Computed properties of CsK2TlF4 (Cm)

CsK2TlF4 was modelled from Cs3TlF4 (R3m; itself a constructed crystal) by replacing 66.7% of the Cs by K in an ordered pattern.

We optimised the atoms and lattice with plane-wave r2SCAN in our DFT code, keeping the symmetry. We then ran the hybrid HSE06 (VASP) and the hybrid DD-r2SCANH (VASP) on the result. For comparison we relaxed it with PBEsol (our DFT code).

Computing times, on virtual CPUs of a shared AMD EPYC server
Method | k-points | One run
r2SCAN (our DFT code) | 4×4×4 | 43 s on 1 CPU
PBEsol (our DFT code) | 4×4×4 | 37 s on 1 CPU
r2SCAN+D3(BJ)-ATM (our DFT code) | 4×4×4 | 35 s on 1 CPU
r2SCAN-L (VASP) | 4×4×4 | not given
HSE06 (VASP) | 2×2×2 | not given
DD-r2SCANH (VASP) | 2×2×2 | not given
HSE06+BSE (VASP) | 5×5×5 | not given
One run is the wall time to compute the 8-atom cell from scratch, at fixed geometry with those k-points, plus any analysis of its bands, orbitals and charges, which differs between methods. One run of DD-r2SCANH (VASP) leaves out the run for its permittivity. The time of a method with +BSE in its name includes its semilocal bands and screening, but not the run whose gap it borrows.

Spin-orbit coupling is left out of the properties listed below, though the crystal holds Tl. DD-r2SCANH is a dielectric-dependent global hybrid on r2SCAN, whose share of exact exchange is 1/ε∞. By the cell's electronic permittivity in r2SCAN, 1/ε∞ is 40.5%.

The crystal is monoclinic, Cm (No. 8), with a = 7.962 Å, b = 7.983 Å, c = 5.605 Å, β = 90.5°. Its sites are F 2a (0.837, 0, 0.841), 2a (0.335, 0, 0.883), 4b (0.122, 0.205, 0.337); Cs 2a (0.827, 0, 0.342); K 4b (0.090, 0.242, 0.845); Tl 2a (0.348, 0, 0.342). Cs has 6 F at 2.80 to 2.87 Å; K has 6 F at 2.75 to 2.90 Å; Tl has 6 F at 2.43 to 3.21 Å.

Band gap (eV): r2SCAN gives 4.25, HSE06 gives 4.95, PBEsol gives 3.71, DD-r2SCANH gives 7.04
Formation energy (eV/atom): r2SCAN gives −2.600, PBEsol gives −2.401
Volume per atom (Å³): r2SCAN gives 22.26, PBEsol gives 21.90
Mean static permittivity: r2SCAN gives 12.5, PBEsol gives 14.3
Bulk modulus (GPa): PBEsol gives 24
Harmonic-mean electron mass (m_e): r2SCAN gives 0.886, PBEsol gives 0.834
Harmonic-mean hole mass (m_e): r2SCAN gives 0.86, PBEsol gives 0.78

In r2SCAN the gap is indirect; the valence edge is mainly F p and Tl s; the conduction edge is mainly Tl p and K s. Excitons were added by the Bethe-Salpeter equation (HSE06+BSE, in VASP), on PBEsol bands moved rigidly to the gap of HSE06. In tests, such excitons' binding energies lay up to 35% above those of published calculations. The ions are held still. In a polar crystal their screening weakens the real binding, at times severalfold if it is well under 1 eV. The equation's k-mesh and limited bands can put its refractive index 5% off, or 10% near the absorption edge. HSE06's gap is often 1 to 3 eV too narrow in a wide-gap crystal, and about 1 eV in a thin film, which puts the excitons too low by as much, and an index up to 15% too high. In HSE06+BSE, the lowest direct exciton's binding energy is 1.36 eV, the lowest bright exciton's energy is 4.00 eV and the mean refractive index at 589 nm is 1.79. The binding energy counts from the smallest direct gap, and that exciton is bright.

At 0 K, r2SCAN finds no imaginary vibration at the zone centre. Its r2SCAN energy of mixing from Cs3TlF4 and K3TlF4 in the R3m structure is +39 meV/atom.